Relaxed structures from a DFT study of these cases:
- a 2-atom Al cluster on α-cristobalite SiO2(101) with 4.9 single silanols per nm²
- a single Al adatom on α-cristobalite SiO2(101) with 4.9 single silanols per nm²
- a 3-atom Al cluster on α-cristobalite SiO2(101) with 4.9 single silanols per nm²
- a 4-atom Al cluster on α-cristobalite SiO2(101) with 4.9 single silanols per nm²
- a 5-atom Al cluster on α-cristobalite SiO2(101) with 4.9 single silanols per nm²
- a 6-atom Al cluster on α-cristobalite SiO2(101) with 4.9 single silanols per nm²

They can include metastable forms and reference structures, such as a clean host or a free molecule. Learned potentials proposed many of the starting structures, and made any amorphous part.

A slab (Al6H16O64Si32), relaxed in r2SCAN+rVV10 with the first 40 atoms held:
118
Lattice="12.8567 0 0 -2.0524 12.6918 0 0 0 26.8" pbc="T T F"
H 7.08 2.814 2
H 3.353 5.987 2
H -0.375 9.16 2
H 8.755 12.333 2
H 1.73 0.184 2.474
H 10.859 3.357 2.474
H 7.132 6.53 2.474
H 3.405 9.703 2.474
O 5.86 1.102 3.332
O 2.133 4.275 3.332
O 11.262 7.448 3.332
O 7.535 10.621 3.332
Si 6.589 2.542 3.355
Si 2.862 5.715 3.355
Si -0.866 8.888 3.355
Si 8.264 12.061 3.355
Si 2.254 0.294 3.843
O 9.267 0.518 3.774
Si 11.383 3.467 3.843
O 5.539 3.691 3.774
Si 7.656 6.64 3.843
O 1.812 6.864 3.774
Si 3.929 9.813 3.843
O 10.941 10.037 3.774
O 0 2.816 3.898
O 9.129 5.989 3.898
O 5.402 9.162 3.898
O 1.675 12.335 3.898
Si 5.232 0.017 4.345
O 2.383 1.84 4.29
Si 1.505 3.19 4.345
O 11.512 5.013 4.29
Si 10.634 6.363 4.345
O 7.785 8.186 4.29
Si 6.907 9.536 4.345
O 4.058 11.359 4.29
O 7.806 2.578 4.414
O 4.078 5.75 4.414
O 0.351 8.923 4.414
O 9.48 12.096 4.414
Si 5.377 4.893 4.842
Si 1.653 8.064 4.849
Si 10.783 11.237 4.845
Si 9.099 1.718 4.853
O 10.409 2.666 4.865
O 6.68 5.846 4.862
O 2.949 9.027 4.862
O -0.777 12.199 4.863
O 5.23 0.678 5.817
O 1.562 3.807 5.834
O 10.617 6.972 5.846
O 6.941 10.192 5.815
O 8.867 1.15 6.349
O 5.16 4.305 6.322
O 1.487 7.481 6.347
O 10.637 10.626 6.331
O 5.524 8.497 7.213
Si 4.612 0.473 7.286
O 0.016 2.267 7.287
Si 0.916 3.622 7.293
Si 10.031 6.755 7.34
Si 6.295 9.918 7.263
O 1.787 11.734 7.299
O 9.287 5.318 7.387
O -0.056 4.87 7.589
O 5.251 11.103 7.608
O 3.595 1.652 7.674
O 9 7.941 7.713
Si 5.709 4.51 7.829
Si 9.378 1.303 7.876
Si 2.019 7.689 7.862
Si -1.751 10.878 7.858
O 10.862 0.673 8.001
O 7.162 3.822 7.973
O 3.486 7.067 8.082
O -0.269 10.278 8.134
O -1.626 12.473 8.118
O 5.891 6.074 8.186
O 2.147 9.273 8.192
Si 12.383 1.094 8.264
O 9.518 2.847 8.324
Si 5.038 7.433 8.34
Si 1.283 10.61 8.325
O 5.811 0.465 8.362
O 2.04 3.56 8.443
Si 8.668 4.227 8.405
O 11.253 6.818 8.4
O 7.455 9.938 8.379
Si 5.023 12.234 8.742
Si 3.412 2.781 8.843
O 4.657 3.81 8.819
Si -0.287 5.959 8.761
Si 8.791 9.121 8.81
O 10.053 10.132 8.804
O 8.384 0.484 8.853
O 0.974 6.972 8.857
O -0.239 1.637 9.833
O 5.241 8.088 9.814
O 8.766 4.887 9.878
O 1.539 11.194 9.887
H 12.422 2.566 10.039
O -0.466 5.079 10.115
H 2.48 11.316 10.142
O 4.551 11.532 10.14
H 6.114 7.998 10.217
O 3.389 2.18 10.325
O 8.532 8.488 10.272
H 5.03 10.755 10.448
H 8.475 4.391 10.645
H 2.689 1.6 10.687
H -0.697 5.516 10.938
H 9.007 8.879 11.028
Al 0.124 11.633 11.197
Al 0.218 0.503 11.424
Al 11.137 10.256 12.226
Al 9.159 11.827 12.46
Al 2.016 0.137 13.461
Al 12.484 0.608 14.049

A slab (Al6H16O64Si32), relaxed in r2SCAN+rVV10 with the first 40 atoms held:
118
Lattice="12.8567 0 0 -2.0524 12.6918 0 0 0 26.8" pbc="T T F"
H 7.08 2.814 2
H 3.353 5.987 2
H -0.375 9.16 2
H 8.755 12.333 2
H 1.73 0.184 2.474
H 10.859 3.357 2.474
H 7.132 6.53 2.474
H 3.405 9.703 2.474
O 5.86 1.102 3.332
O 2.133 4.275 3.332
O 11.262 7.448 3.332
O 7.535 10.621 3.332
Si 6.589 2.542 3.355
Si 2.862 5.715 3.355
Si -0.866 8.888 3.355
Si 8.264 12.061 3.355
Si 2.254 0.294 3.843
O 9.267 0.518 3.774
Si 11.383 3.467 3.843
O 5.539 3.691 3.774
Si 7.656 6.64 3.843
O 1.812 6.864 3.774
Si 3.929 9.813 3.843
O 10.941 10.037 3.774
O 0 2.816 3.898
O 9.129 5.989 3.898
O 5.402 9.162 3.898
O 1.675 12.335 3.898
Si 5.232 0.017 4.345
O 2.383 1.84 4.29
Si 1.505 3.19 4.345
O 11.512 5.013 4.29
Si 10.634 6.363 4.345
O 7.785 8.186 4.29
Si 6.907 9.536 4.345
O 4.058 11.359 4.29
O 7.806 2.578 4.414
O 4.078 5.75 4.414
O 0.351 8.923 4.414
O 9.48 12.096 4.414
Si 5.377 4.894 4.846
Si 1.651 8.064 4.848
Si 10.783 11.236 4.846
Si 9.099 1.72 4.858
O 10.412 2.664 4.866
O 6.681 5.846 4.863
O 2.95 9.024 4.864
O -0.778 12.2 4.866
O 5.227 0.681 5.815
O 1.55 3.797 5.841
O 10.659 6.979 5.837
O 6.946 10.171 5.828
O 5.152 4.324 6.332
O 1.462 7.475 6.339
O 10.63 10.619 6.329
O 8.863 1.175 6.364
O 5.5 8.483 7.214
Si 4.604 0.455 7.28
O 0.021 2.248 7.314
Si 0.916 3.609 7.307
O 9.288 5.286 7.307
Si 10.038 6.72 7.303
Si 6.295 9.891 7.276
O 1.784 11.714 7.279
O -0.067 4.847 7.615
O 8.985 7.896 7.649
O 5.272 11.09 7.628
O 3.581 1.628 7.676
Si 5.7 4.512 7.842
Si 9.354 1.327 7.899
Si 1.995 7.683 7.853
Si 11.098 10.847 7.861
O 10.837 0.69 8.026
O 7.161 3.847 7.968
O 3.456 7.039 8.053
O -0.271 10.27 8.128
O -1.667 12.443 8.144
O 5.871 6.075 8.235
O 2.142 9.262 8.183
Si 12.364 1.079 8.277
Si 4.995 7.427 8.341
Si 1.28 10.604 8.326
O 5.804 0.449 8.352
O 9.495 2.863 8.374
Si 8.665 4.256 8.401
O 11.216 6.774 8.412
O 7.447 9.866 8.409
O 2.043 3.546 8.453
Si 3.413 2.758 8.846
O 4.653 3.791 8.821
Si -0.3 5.947 8.778
Si 8.797 9.046 8.778
O 10.043 10.075 8.789
Si 5.016 12.227 8.752
O 8.368 0.487 8.867
O 0.946 6.975 8.85
O 5.15 8.11 9.809
O -0.244 1.571 9.871
O 8.773 4.87 9.89
O 1.567 11.205 9.866
H 8.662 5.813 10.048
H 12.423 2.494 10.113
O -0.457 5.091 10.149
H 2.515 11.308 10.106
O 4.526 11.525 10.142
O 8.616 8.288 10.203
O 3.386 2.159 10.329
H 5.968 7.946 10.289
H 4.982 10.736 10.454
H 2.795 1.45 10.651
H -0.609 5.555 10.977
H 9.018 8.722 10.982
Al 0.411 0.258 11.239
Al 0.318 11.375 11.403
Al 10.208 10.864 12.208
Al -0.702 9.226 12.271
Al 1.676 0.254 13.479
Al 0.378 10.633 14.062

A slab (Al6H16O64Si32), relaxed in r2SCAN+rVV10 with the first 40 atoms held:
118
Lattice="12.8567 0 0 -2.0524 12.6918 0 0 0 26.8" pbc="T T F"
H 7.08 2.814 2
H 3.353 5.987 2
H -0.375 9.16 2
H 8.755 12.333 2
H 1.73 0.184 2.474
H 10.859 3.357 2.474
H 7.132 6.53 2.474
H 3.405 9.703 2.474
O 5.86 1.102 3.332
O 2.133 4.275 3.332
O 11.262 7.448 3.332
O 7.535 10.621 3.332
Si 6.589 2.542 3.355
Si 2.862 5.715 3.355
Si -0.866 8.888 3.355
Si 8.264 12.061 3.355
Si 2.254 0.294 3.843
O 9.267 0.518 3.774
Si 11.383 3.467 3.843
O 5.539 3.691 3.774
Si 7.656 6.64 3.843
O 1.812 6.864 3.774
Si 3.929 9.813 3.843
O 10.941 10.037 3.774
O 0 2.816 3.898
O 9.129 5.989 3.898
O 5.402 9.162 3.898
O 1.675 12.335 3.898
Si 5.232 0.017 4.345
O 2.383 1.84 4.29
Si 1.505 3.19 4.345
O 11.512 5.013 4.29
Si 10.634 6.363 4.345
O 7.785 8.186 4.29
Si 6.907 9.536 4.345
O 4.058 11.359 4.29
O 7.806 2.578 4.414
O 4.078 5.75 4.414
O 0.351 8.923 4.414
O 9.48 12.096 4.414
Si 9.107 1.719 4.858
O 10.405 2.681 4.863
Si 5.372 4.889 4.855
O 6.68 5.84 4.869
Si 1.653 8.068 4.855
O 2.956 9.022 4.864
Si 10.779 11.24 4.855
O -0.773 12.192 4.863
O 5.291 0.669 5.814
O 1.526 3.855 5.811
O 10.63 6.973 5.843
O 6.913 10.161 5.833
O 5.128 4.303 6.344
O 8.948 1.15 6.362
O 1.472 7.528 6.368
O 10.582 10.68 6.356
Si 4.607 0.384 7.236
O 0.049 2.175 7.19
Si 0.834 3.582 7.234
O 1.782 11.655 7.181
O 9.143 5.375 7.324
Si 9.964 6.769 7.298
O 5.523 8.471 7.291
Si 6.265 9.914 7.289
O 3.547 1.572 7.534
O -0.178 4.793 7.585
O 8.993 8.008 7.636
O 5.23 11.109 7.63
Si 9.411 1.355 7.906
Si 5.626 4.462 7.878
Si 1.957 7.733 7.904
Si 11.074 10.911 7.884
O 7.094 3.821 8.045
O 3.418 7.108 8.144
O -0.309 10.288 8.095
O 10.888 0.778 8.188
O 9.485 2.923 8.3
O 2.014 3.603 8.35
O 5.748 6.014 8.293
O 2.058 9.288 8.328
O -1.651 12.473 8.259
O 5.743 0.426 8.382
Si 12.444 1.175 8.407
Si 8.608 4.275 8.388
O 11.147 6.77 8.41
Si 4.974 7.429 8.417
O 7.433 9.977 8.407
Si 1.23 10.672 8.355
Si 3.302 2.695 8.66
Si -0.364 5.94 8.703
O 8.348 0.553 8.827
O 4.595 3.635 8.835
O 0.887 6.936 8.825
Si 8.764 9.139 8.78
O 10.039 10.131 8.849
Si 5.015 12.259 8.758
O -0.046 1.92 9.776
O 8.764 4.987 9.839
O 1.424 11.474 9.768
O 5.197 8.08 9.885
O 2.837 1.823 10.016
H 3.187 0.912 10.085
H -0.567 4.173 10.115
O -0.556 5.149 10.151
O 8.417 8.463 10.214
H 2.248 11.314 10.248
O 4.645 11.6 10.195
H 6.08 8.004 10.268
H 5.164 10.86 10.52
H 8.702 4.456 10.637
H 9.032 7.831 10.6
Al 1.127 1.968 11.095
H 1.301 0.392 11.74
Al -0.236 5.624 12.125
Al 2.281 5.2 12.422
Al 2.979 2.913 13.138
Al 0.383 3.358 13.123
Al 1.315 0.871 13.513

A slab (Al6H16O64Si32), relaxed in PBEsol with the first 40 atoms held:
118
Lattice="12.8567 0 0 -2.0524 12.6918 0 0 0 26.8" pbc="T T F"
H 7.08 2.814 2
H 3.353 5.987 2
H -0.375 9.16 2
H 8.755 12.333 2
H 1.73 0.184 2.474
H 10.859 3.357 2.474
H 7.132 6.53 2.474
H 3.405 9.703 2.474
O 5.86 1.102 3.332
O 2.133 4.275 3.332
O 11.262 7.448 3.332
O 7.535 10.621 3.332
Si 6.589 2.542 3.355
Si 2.862 5.715 3.355
Si -0.866 8.888 3.355
Si 8.264 12.061 3.355
Si 2.254 0.294 3.843
O 9.267 0.518 3.774
Si 11.383 3.467 3.843
O 5.539 3.691 3.774
Si 7.656 6.64 3.843
O 1.812 6.864 3.774
Si 3.929 9.813 3.843
O 10.941 10.037 3.774
O 0 2.816 3.898
O 9.129 5.989 3.898
O 5.402 9.162 3.898
O 1.675 12.335 3.898
Si 5.232 0.017 4.345
O 2.383 1.84 4.29
Si 1.505 3.19 4.345
O 11.512 5.013 4.29
Si 10.634 6.363 4.345
O 7.785 8.186 4.29
Si 6.907 9.536 4.345
O 4.058 11.359 4.29
O 7.806 2.578 4.414
O 4.078 5.75 4.414
O 0.351 8.923 4.414
O 9.48 12.096 4.414
Si 9.1 1.717 4.872
O 10.416 2.667 4.882
Si 5.377 4.893 4.861
O 6.689 5.842 4.883
Si 1.651 8.068 4.862
O 2.964 9.014 4.882
Si 10.784 11.242 4.874
O -0.765 12.196 4.878
O 5.294 0.666 5.823
O 1.561 3.785 5.855
O 10.673 6.946 5.862
O 6.954 10.123 5.856
O 8.854 1.177 6.384
O 5.121 4.337 6.361
O 1.401 7.535 6.374
O 10.611 10.74 6.41
O 0.048 2.096 7.229
O 1.867 11.547 7.164
Si 4.643 0.308 7.251
Si 0.903 3.473 7.295
O 9.266 5.254 7.329
Si 10.042 6.678 7.332
O 5.588 8.409 7.343
Si 6.352 9.841 7.334
O 3.534 1.443 7.601
O -0.108 4.689 7.655
O 9.042 7.898 7.681
O 5.296 11.033 7.654
Si 9.334 1.316 7.935
Si 5.65 4.467 7.891
Si 1.963 7.679 7.893
O 7.123 3.815 8
O 3.426 7.014 7.982
Si 11.083 10.909 7.963
O 10.815 0.668 8.07
O -0.272 10.34 8.174
O 5.787 0.363 8.393
Si 12.324 1.128 8.401
O 9.465 2.856 8.428
Si 8.623 4.252 8.443
O 5.748 5.994 8.415
Si 4.937 7.404 8.447
O 2.067 9.217 8.398
Si 1.293 10.64 8.397
O 2.039 3.411 8.458
O 11.221 6.665 8.462
O 7.52 9.885 8.455
O -1.71 12.46 8.471
Si 3.394 2.577 8.748
O 4.65 3.582 8.825
Si -0.289 5.839 8.773
Si 5.026 12.151 8.8
O 8.342 0.473 8.907
O 0.955 6.852 8.868
Si 8.841 9.015 8.857
O 10.086 10.059 8.899
O 12.441 2.038 9.773
O 1.565 11.476 9.794
O 8.705 5.041 9.864
O 5.013 8.166 9.883
H 3.345 0.746 10.086
H -0.502 4.039 10.129
H 2.486 11.39 10.137
O 3.295 1.736 10.193
O -0.411 5.023 10.24
O 4.595 11.415 10.196
H 8.572 7.357 10.333
O 8.706 8.324 10.31
H 4.911 10.496 10.315
H 12.561 1.6 10.631
H 8.169 4.649 10.617
H 4.666 7.638 10.661
Al 6.34 3.507 11.829
Al 2.413 6.737 11.929
Al 3.989 2.507 12
Al 0.225 5.465 12.127
Al 4.429 5.333 12.214
Al 2.208 4.033 12.855

A slab (Al6H16O64Si32), relaxed in rev-vdW-DF2 with the first 40 atoms held:
118
Lattice="12.8567 0 0 -2.0524 12.6918 0 0 0 26.8" pbc="T T F"
H 7.08 2.814 2
H 3.353 5.987 2
H -0.375 9.16 2
H 8.755 12.333 2
H 1.73 0.184 2.474
H 10.859 3.357 2.474
H 7.132 6.53 2.474
H 3.405 9.703 2.474
O 5.86 1.102 3.332
O 2.133 4.275 3.332
O 11.262 7.448 3.332
O 7.535 10.621 3.332
Si 6.589 2.542 3.355
Si 2.862 5.715 3.355
Si -0.866 8.888 3.355
Si 8.264 12.061 3.355
Si 2.254 0.294 3.843
O 9.267 0.518 3.774
Si 11.383 3.467 3.843
O 5.539 3.691 3.774
Si 7.656 6.64 3.843
O 1.812 6.864 3.774
Si 3.929 9.813 3.843
O 10.941 10.037 3.774
O 0 2.816 3.898
O 9.129 5.989 3.898
O 5.402 9.162 3.898
O 1.675 12.335 3.898
Si 5.232 0.017 4.345
O 2.383 1.84 4.29
Si 1.505 3.19 4.345
O 11.512 5.013 4.29
Si 10.634 6.363 4.345
O 7.785 8.186 4.29
Si 6.907 9.536 4.345
O 4.058 11.359 4.29
O 7.806 2.578 4.414
O 4.078 5.75 4.414
O 0.351 8.923 4.414
O 9.48 12.096 4.414
Si 9.1 1.714 4.876
O 10.417 2.668 4.892
Si 5.375 4.889 4.867
O 6.69 5.842 4.893
Si 1.649 8.064 4.866
O 2.964 9.016 4.892
Si 10.782 11.238 4.877
O -0.764 12.196 4.889
O 5.289 0.668 5.828
O 1.551 3.803 5.853
O 10.668 6.97 5.857
O 6.953 10.146 5.851
O 8.852 1.148 6.38
O 5.121 4.308 6.361
O 1.402 7.503 6.371
O 10.593 10.701 6.402
O 0.077 2.088 7.241
O 1.859 11.556 7.185
Si 4.637 0.321 7.263
Si 0.897 3.491 7.299
O 9.285 5.249 7.314
Si 10.035 6.693 7.327
O 5.591 8.41 7.312
Si 6.339 9.856 7.326
O 3.526 1.462 7.612
O -0.141 4.688 7.666
O 9.006 7.89 7.691
O 5.271 11.039 7.66
Si 9.368 1.287 7.922
Si 5.677 4.443 7.885
Si 1.987 7.648 7.885
Si -1.757 10.862 7.947
O 10.847 0.62 8.038
O 7.151 3.775 7.984
O 3.451 6.969 7.967
O -0.263 10.251 8.123
O 5.782 0.376 8.411
Si 12.359 1.083 8.391
O 9.522 2.838 8.393
Si 8.657 4.222 8.418
O 5.804 5.983 8.379
Si 4.967 7.382 8.415
O 2.117 9.196 8.366
Si 1.294 10.596 8.387
O -1.655 12.421 8.431
O 2.049 3.464 8.454
O 11.223 6.706 8.453
O 7.507 9.904 8.454
Si 3.389 2.606 8.757
O 4.67 3.587 8.846
Si -0.301 5.855 8.779
Si 5.028 12.164 8.813
O 8.362 0.471 8.907
O 0.973 6.839 8.872
Si 8.821 9.021 8.863
O 10.088 10.043 8.904
O 12.465 1.955 9.787
O 1.5 11.399 9.815
O 8.739 5 9.851
O 5.054 8.141 9.856
H 3.254 0.79 10.113
O 3.253 1.776 10.21
H -0.564 4.096 10.185
H 2.393 11.315 10.212
O 4.623 11.444 10.228
O -0.445 5.075 10.263
O 8.674 8.346 10.328
H 8.5 7.388 10.376
H 4.99 10.555 10.393
H 12.553 1.494 10.637
H 8.226 4.607 10.606
H 4.723 7.625 10.64
Al 6.293 3.482 11.905
Al 2.373 6.821 11.993
Al 3.926 2.472 12.104
Al 0.147 5.555 12.211
Al 4.386 5.373 12.258
Al 2.15 4.064 12.888

A slab (Al6H16O64Si32), relaxed in PBEsol with the first 40 atoms held:
118
Lattice="12.8567 0 0 -2.0524 12.6918 0 0 0 26.8" pbc="T T F"
H 7.08 2.814 2
H 3.353 5.987 2
H -0.375 9.16 2
H 8.755 12.333 2
H 1.73 0.184 2.474
H 10.859 3.357 2.474
H 7.132 6.53 2.474
H 3.405 9.703 2.474
O 5.86 1.102 3.332
O 2.133 4.275 3.332
O 11.262 7.448 3.332
O 7.535 10.621 3.332
Si 6.589 2.542 3.355
Si 2.862 5.715 3.355
Si -0.866 8.888 3.355
Si 8.264 12.061 3.355
Si 2.254 0.294 3.843
O 9.267 0.518 3.774
Si 11.383 3.467 3.843
O 5.539 3.691 3.774
Si 7.656 6.64 3.843
O 1.812 6.864 3.774
Si 3.929 9.813 3.843
O 10.941 10.037 3.774
O 0 2.816 3.898
O 9.129 5.989 3.898
O 5.402 9.162 3.898
O 1.675 12.335 3.898
Si 5.232 0.017 4.345
O 2.383 1.84 4.29
Si 1.505 3.19 4.345
O 11.512 5.013 4.29
Si 10.634 6.363 4.345
O 7.785 8.186 4.29
Si 6.907 9.536 4.345
O 4.058 11.359 4.29
O 7.806 2.578 4.414
O 4.078 5.75 4.414
O 0.351 8.923 4.414
O 9.48 12.096 4.414
Si 9.101 1.715 4.869
O 10.415 2.667 4.883
Si 5.379 4.893 4.857
O 6.689 5.846 4.88
Si 1.657 8.062 4.863
O 2.955 9.029 4.881
Si 10.786 11.238 4.86
O -0.77 12.202 4.88
O 5.228 0.685 5.823
O 1.574 3.794 5.847
O 6.952 10.194 5.822
O 10.604 6.955 5.866
O 8.869 1.148 6.376
O 5.154 4.324 6.353
O 1.492 7.481 6.371
O 10.641 10.646 6.363
O 5.533 8.477 7.218
Si 4.606 0.48 7.299
O -0.022 2.275 7.306
Si 0.911 3.614 7.307
Si 6.299 9.907 7.271
O 1.783 11.734 7.311
Si 10.03 6.745 7.377
O 9.278 5.307 7.451
O -0.048 4.886 7.577
O 5.232 11.087 7.604
O 3.585 1.661 7.693
O 9.005 7.942 7.763
Si 9.362 1.29 7.921
Si 5.691 4.52 7.874
Si 2.019 7.697 7.898
Si -1.748 10.906 7.901
O 7.14 3.81 8.024
O 10.851 0.658 8.067
O 3.489 7.074 8.145
O 2.151 9.283 8.23
O -0.269 10.29 8.192
O -1.615 12.503 8.182
Si 12.369 1.118 8.328
O 5.898 6.082 8.265
O 5.813 0.486 8.377
O 9.495 2.833 8.393
O 11.257 6.816 8.441
Si 5.045 7.452 8.39
O 7.45 9.948 8.404
Si 1.29 10.63 8.377
O 2.014 3.548 8.487
Si 8.645 4.22 8.476
Si -0.277 5.945 8.782
Si 4.998 12.208 8.754
O 8.373 0.446 8.902
Si 3.396 2.772 8.888
O 4.629 3.825 8.867
O 0.978 6.972 8.905
Si 8.792 9.137 8.856
O 10.052 10.159 8.852
O 5.261 8.163 9.849
O -0.251 1.704 9.888
O 1.585 11.221 9.93
H -0.374 2.669 10.049
O 8.741 4.872 9.96
O -0.452 5.022 10.121
O 4.471 11.465 10.129
H 6.162 8.11 10.227
H 2.557 11.344 10.152
O 8.516 8.541 10.34
H 4.86 10.591 10.329
O 3.378 2.169 10.376
H 2.675 1.568 10.743
H 8.398 4.37 10.715
H -0.707 5.446 10.955
H 9.014 8.971 11.082
Al 0.125 11.665 11.231
Al 0.237 0.591 11.513
Al 11.157 10.238 12.261
Al 9.17 11.826 12.415
Al 2.005 0.127 13.539
Al 12.443 0.506 14.16

A slab (Al6H16O64Si32), relaxed in rev-vdW-DF2 with the first 40 atoms held:
118
Lattice="12.8567 0 0 -2.0524 12.6918 0 0 0 26.8" pbc="T T F"
H 7.08 2.814 2
H 3.353 5.987 2
H -0.375 9.16 2
H 8.755 12.333 2
H 1.73 0.184 2.474
H 10.859 3.357 2.474
H 7.132 6.53 2.474
H 3.405 9.703 2.474
O 5.86 1.102 3.332
O 2.133 4.275 3.332
O 11.262 7.448 3.332
O 7.535 10.621 3.332
Si 6.589 2.542 3.355
Si 2.862 5.715 3.355
Si -0.866 8.888 3.355
Si 8.264 12.061 3.355
Si 2.254 0.294 3.843
O 9.267 0.518 3.774
Si 11.383 3.467 3.843
O 5.539 3.691 3.774
Si 7.656 6.64 3.843
O 1.812 6.864 3.774
Si 3.929 9.813 3.843
O 10.941 10.037 3.774
O 0 2.816 3.898
O 9.129 5.989 3.898
O 5.402 9.162 3.898
O 1.675 12.335 3.898
Si 5.232 0.017 4.345
O 2.383 1.84 4.29
Si 1.505 3.19 4.345
O 11.512 5.013 4.29
Si 10.634 6.363 4.345
O 7.785 8.186 4.29
Si 6.907 9.536 4.345
O 4.058 11.359 4.29
O 7.806 2.578 4.414
O 4.078 5.75 4.414
O 0.351 8.923 4.414
O 9.48 12.096 4.414
Si 9.1 1.714 4.873
O 10.416 2.668 4.893
Si 5.378 4.889 4.862
O 6.689 5.846 4.89
Si 1.654 8.059 4.87
O 2.958 9.027 4.891
Si 10.784 11.234 4.866
O -0.768 12.2 4.891
O 5.23 0.686 5.828
O 1.571 3.815 5.845
O 6.945 10.199 5.826
O 10.62 6.975 5.859
O 5.148 4.292 6.349
O 8.854 1.133 6.374
O 1.476 7.463 6.373
O 10.622 10.626 6.364
O 5.533 8.472 7.23
Si 4.606 0.465 7.305
O 0.027 2.233 7.288
Si 0.914 3.609 7.308
Si 6.291 9.912 7.279
O 1.796 11.706 7.312
O 9.295 5.293 7.412
Si 10.028 6.748 7.361
O -0.086 4.849 7.607
O 5.221 11.09 7.623
O 3.565 1.636 7.702
O 8.976 7.931 7.732
Si 9.387 1.272 7.908
Si 5.716 4.484 7.863
Si 2.027 7.661 7.897
Si -1.743 10.859 7.901
O 10.874 0.617 8.018
O 7.171 3.771 7.995
O 3.497 7.016 8.109
O 5.928 6.053 8.238
O 2.179 9.249 8.241
O -0.26 10.23 8.163
O -1.59 12.457 8.205
Si 12.392 1.079 8.307
O 5.809 0.483 8.395
O 9.552 2.82 8.374
Si 8.678 4.199 8.444
O 11.247 6.828 8.441
Si 5.05 7.412 8.378
O 7.449 9.956 8.413
Si 1.297 10.591 8.37
O 2.03 3.568 8.483
Si -0.298 5.938 8.798
Si 8.778 9.111 8.848
Si 5.009 12.219 8.777
O 8.393 0.454 8.907
Si 3.4 2.766 8.888
O 4.663 3.79 8.872
O 0.983 6.94 8.91
O 10.061 10.113 8.867
O -0.267 1.671 9.874
O 8.761 4.868 9.928
O 5.242 8.086 9.859
O 1.54 11.191 9.931
H 12.392 2.618 10.046
O -0.493 5.037 10.154
H 2.493 11.32 10.189
O 4.516 11.502 10.177
H 6.127 8.003 10.265
O 8.492 8.466 10.314
O 3.371 2.164 10.382
H 4.958 10.675 10.443
H 2.664 1.568 10.738
H 8.456 4.36 10.694
H -0.737 5.478 10.983
H 8.979 8.851 11.08
Al 0.072 11.607 11.296
Al 0.211 0.571 11.552
Al 11.138 10.098 12.323
Al 9.157 11.764 12.42
Al 2.002 0.131 13.6
Al 12.389 0.455 14.226
